Relaxed structures: Fm-3m Pt(110) on Pmn21 Ag3PSe4(010)

10 cells of Pt(110) on 2 of Ag3PSe4(010), with [001] along [100]; the film is strained by +1.3% and −2.0% in the plane and +0.6% along its normal. The learned potential PET-MAD placed the film on the substrate, for up to three pairs of terminations. DFT then relaxed up to 6 Å on each side of the interface, with the rest of the substrate held and the rest of the film rigid, and the same atoms of each slab alone.

The interface (Ag48P16Pt90Se64), relaxed in r2SCAN+rVV10:
218
Lattice="0 7.9721 0 -13.6347 0 0 0 0 53.76" pbc="T T F"
Se -9.807 1.784 7.217
Se -2.989 1.784 7.217
Se -9.803 6.195 7.215
Se -2.985 6.195 7.215
Se -12.723 7.962 8.206
Se -5.905 7.962 8.206
Ag -7.555 5.837 8.349
Ag -0.737 5.837 8.349
P -10.497 0.003 8.36
P -3.679 0.003 8.36
Ag -7.552 2.116 8.361
Ag -0.735 2.116 8.361
Ag -9.965 3.989 8.72
Ag -3.147 3.989 8.72
Se -12.836 3.983 9.249
Se -6.019 3.983 9.249
Se -9.579 0.003 10.419
Se -2.762 0.003 10.419
Ag -6.838 0 10.69
Ag -0.02 0 10.69
P -7.016 3.987 11.23
P -0.199 3.987 11.23
Se -9.247 3.985 11.253
Se -2.43 3.985 11.253
Ag -10.624 1.806 11.984
Ag -3.807 1.806 11.984
Ag -10.624 6.166 11.984
Ag -3.807 6.166 11.984
Se -13.167 2.17 12.312
Se -6.349 2.17 12.312
Se -13.167 5.802 12.312
Se -6.349 5.802 12.312
Se -9.758 1.816 14.521
Se -2.941 1.816 14.521
Se -9.758 6.157 14.521
Se -2.941 6.157 14.521
Ag -7.216 2.18 14.848
Ag -0.399 2.18 14.848
Ag -7.216 5.792 14.848
Ag -0.399 5.792 14.848
Se -12.659 0 15.597
P -10.439 0 15.64
Se -5.842 0 15.597
P -3.622 0 15.64
Ag -10.229 3.986 15.966
Ag -3.412 3.986 15.966
Se -12.914 3.986 16.34
Se -6.097 3.986 16.34
Se -9.505 0 17.658
Se -2.688 0 17.658
Ag -6.821 0 18.033
Ag -0.003 0 18.033
Se -9.251 3.986 18.402
P -7.031 3.986 18.358
Se -2.433 3.986 18.402
P -0.213 3.986 18.358
Ag -10.624 1.806 19.15
Ag -3.807 1.806 19.15
Ag -10.624 6.166 19.15
Ag -3.807 6.166 19.15
Se -13.167 2.17 19.478
Se -6.349 2.17 19.478
Se -13.167 5.802 19.478
Se -6.349 5.802 19.478
Se -9.758 1.816 21.686
Se -2.941 1.816 21.686
Se -9.758 6.157 21.686
Se -2.941 6.157 21.686
Ag -7.216 2.18 22.014
Ag -0.399 2.18 22.014
Ag -7.216 5.792 22.014
Ag -0.399 5.792 22.014
Se -12.659 0 22.763
P -10.439 0 22.806
Se -5.842 0 22.763
P -3.622 0 22.806
Ag -10.229 3.986 23.132
Ag -3.412 3.986 23.132
Se -12.914 3.986 23.506
Se -6.097 3.986 23.506
Se -9.505 0 24.824
Se -2.688 0 24.824
Ag -6.821 0 25.199
Ag -0.003 0 25.199
P -7.031 3.986 25.524
P -0.213 3.986 25.524
Se -9.251 3.986 25.567
Se -2.433 3.986 25.567
Ag -10.624 1.806 26.316
Ag -3.807 1.806 26.316
Ag -10.624 6.166 26.316
Ag -3.807 6.166 26.316
Se -13.167 2.17 26.644
Se -6.349 2.17 26.644
Se -13.167 5.802 26.644
Se -6.349 5.802 26.644
Se -9.758 1.816 28.852
Se -2.941 1.816 28.852
Se -9.758 6.157 28.852
Se -2.941 6.157 28.852
Ag -7.216 2.18 29.18
Ag -0.399 2.18 29.18
Ag -7.216 5.792 29.18
Ag -0.399 5.792 29.18
Se -12.636 7.97 29.636
Ag -4.148 4.018 29.818
P -10.406 0.025 29.887
P -3.723 7.966 29.945
Se -5.898 0.025 30.142
Se -12.634 4.003 30.551
Se -6.473 4.025 30.906
Ag -10.256 4.989 31.291
Ag -0.341 0.45 31.768
Se -2.391 3.68 31.885
Se -2.779 7.501 31.924
Se -9.728 7.594 32.024
P -0.338 4.257 32.299
Se -8.972 3.362 33.043
P -6.668 4.012 33.302
Se -5.226 2.135 33.571
Se -5.576 6.276 33.641
Se -13.429 6.49 33.619
Se -13.449 2.401 33.657
Ag -7.953 0.68 33.983
Ag -10.879 0.808 34.051
Ag -2.648 0.884 34.074
Ag -2.801 4.807 34.129
Ag -10.818 4.997 34.064
Pt -9.397 2.835 35.408
Pt -6.741 2.968 35.406
Pt -4.058 6.812 35.503
Pt -1.275 6.776 35.477
Pt -4.018 2.775 35.599
Pt -1.236 2.791 35.582
Pt -12.134 2.864 35.577
Pt -12.16 6.824 35.616
Pt -6.756 6.793 35.622
Pt -9.425 6.832 35.65
Pt -2.639 0.727 36.909
Pt -13.541 0.796 36.937
Pt -10.794 0.839 36.929
Pt -5.363 0.824 36.932
Pt -8.07 0.864 36.896
Pt -13.534 4.811 36.935
Pt -10.777 4.815 36.93
Pt -8.079 4.792 36.872
Pt -5.351 4.808 36.935
Pt -2.634 4.784 36.917
Pt -12.172 2.821 38.302
Pt -9.442 2.833 38.254
Pt -6.716 2.825 38.276
Pt -3.988 2.795 38.324
Pt -1.273 2.784 38.306
Pt -6.736 6.817 38.334
Pt -4.003 6.775 38.332
Pt -1.265 6.774 38.307
Pt -12.164 6.811 38.35
Pt -9.44 6.797 38.388
Pt -13.545 0.826 39.722
Pt -5.368 0.829 39.724
Pt -2.638 0.804 39.696
Pt -10.817 0.854 39.706
Pt -8.091 0.856 39.695
Pt -13.544 4.8 39.72
Pt -10.82 4.795 39.716
Pt -8.084 4.79 39.703
Pt -5.366 4.806 39.721
Pt -2.633 4.795 39.699
Pt -12.182 2.817 41.108
Pt -9.456 2.817 41.108
Pt -6.729 2.817 41.108
Pt -4.002 2.817 41.108
Pt -1.275 2.817 41.108
Pt -12.182 6.803 41.108
Pt -9.456 6.803 41.108
Pt -6.729 6.803 41.108
Pt -4.002 6.803 41.108
Pt -1.275 6.803 41.108
Pt -13.544 0.825 42.479
Pt -10.817 0.825 42.479
Pt -8.09 0.825 42.479
Pt -5.363 0.825 42.479
Pt -2.636 0.825 42.479
Pt -13.544 4.811 42.479
Pt -10.817 4.811 42.479
Pt -8.09 4.811 42.479
Pt -5.363 4.811 42.479
Pt -2.636 4.811 42.479
Pt -12.178 2.819 43.866
Pt -9.451 2.819 43.866
Pt -6.724 2.819 43.866
Pt -3.997 2.819 43.866
Pt -1.27 2.819 43.866
Pt -12.178 6.805 43.866
Pt -9.451 6.805 43.866
Pt -6.724 6.805 43.866
Pt -3.997 6.805 43.866
Pt -1.27 6.805 43.866
Pt -13.538 0.825 45.373
Pt -10.811 0.825 45.373
Pt -8.084 0.825 45.373
Pt -5.357 0.825 45.373
Pt -2.63 0.825 45.373
Pt -13.538 4.811 45.373
Pt -10.811 4.811 45.373
Pt -8.084 4.811 45.373
Pt -5.357 4.811 45.373
Pt -2.63 4.811 45.373
Pt -12.17 2.818 46.551
Pt -9.443 2.818 46.551
Pt -6.716 2.818 46.551
Pt -3.989 2.818 46.551
Pt -1.262 2.818 46.551
Pt -12.17 6.805 46.551
Pt -9.443 6.805 46.551
Pt -6.716 6.805 46.551
Pt -3.989 6.805 46.551
Pt -1.262 6.805 46.551

The strained slab of Fm-3m Pt(110) alone (Pt90), relaxed in r2SCAN+rVV10:
90
Lattice="0 7.9721 0 -13.6347 0 0 0 0 24" pbc="T T F"
Pt -12.142 2.855 6.587
Pt -9.415 2.855 6.587
Pt -6.688 2.856 6.587
Pt -3.961 2.856 6.587
Pt -1.234 2.855 6.587
Pt -12.142 6.842 6.587
Pt -9.415 6.841 6.587
Pt -6.688 6.841 6.587
Pt -3.961 6.841 6.587
Pt -1.234 6.841 6.587
Pt -13.513 0.862 7.753
Pt -10.786 0.862 7.753
Pt -8.059 0.862 7.752
Pt -5.332 0.862 7.752
Pt -2.605 0.862 7.752
Pt -13.513 4.848 7.751
Pt -10.786 4.848 7.752
Pt -8.059 4.848 7.752
Pt -5.332 4.848 7.753
Pt -2.605 4.848 7.752
Pt -12.166 2.854 9.256
Pt -9.439 2.854 9.256
Pt -6.712 2.854 9.256
Pt -3.985 2.854 9.256
Pt -1.258 2.854 9.256
Pt -12.166 6.84 9.256
Pt -9.439 6.84 9.256
Pt -6.712 6.84 9.256
Pt -3.985 6.84 9.256
Pt -1.258 6.84 9.256
Pt -13.537 0.861 10.611
Pt -10.81 0.861 10.611
Pt -8.083 0.861 10.611
Pt -5.356 0.861 10.61
Pt -2.629 0.861 10.61
Pt -13.537 4.847 10.61
Pt -10.81 4.847 10.61
Pt -8.083 4.847 10.61
Pt -5.356 4.847 10.611
Pt -2.629 4.847 10.611
Pt -12.175 2.854 12.008
Pt -9.448 2.854 12.008
Pt -6.721 2.854 12.008
Pt -3.994 2.854 12.008
Pt -1.267 2.854 12.008
Pt -12.175 6.84 12.008
Pt -9.448 6.84 12.008
Pt -6.721 6.84 12.008
Pt -3.994 6.84 12.008
Pt -1.267 6.84 12.008
Pt -13.536 0.862 13.379
Pt -10.809 0.862 13.379
Pt -8.083 0.862 13.379
Pt -5.356 0.862 13.379
Pt -2.629 0.862 13.379
Pt -13.536 4.848 13.379
Pt -10.809 4.848 13.379
Pt -8.083 4.848 13.379
Pt -5.356 4.848 13.379
Pt -2.629 4.848 13.379
Pt -12.171 2.856 14.766
Pt -9.444 2.856 14.766
Pt -6.717 2.856 14.766
Pt -3.99 2.856 14.766
Pt -1.263 2.856 14.766
Pt -12.171 6.842 14.766
Pt -9.444 6.842 14.766
Pt -6.717 6.842 14.766
Pt -3.99 6.842 14.766
Pt -1.263 6.842 14.766
Pt -13.53 0.862 16.273
Pt -10.803 0.862 16.273
Pt -8.076 0.862 16.273
Pt -5.349 0.862 16.273
Pt -2.623 0.862 16.273
Pt -13.53 4.848 16.273
Pt -10.803 4.848 16.273
Pt -8.076 4.848 16.273
Pt -5.349 4.848 16.273
Pt -2.623 4.848 16.273
Pt -12.162 2.855 17.45
Pt -9.436 2.855 17.45
Pt -6.709 2.855 17.45
Pt -3.982 2.855 17.45
Pt -1.255 2.855 17.45
Pt -12.162 6.841 17.45
Pt -9.436 6.841 17.45
Pt -6.709 6.841 17.45
Pt -3.982 6.841 17.45
Pt -1.255 6.841 17.45
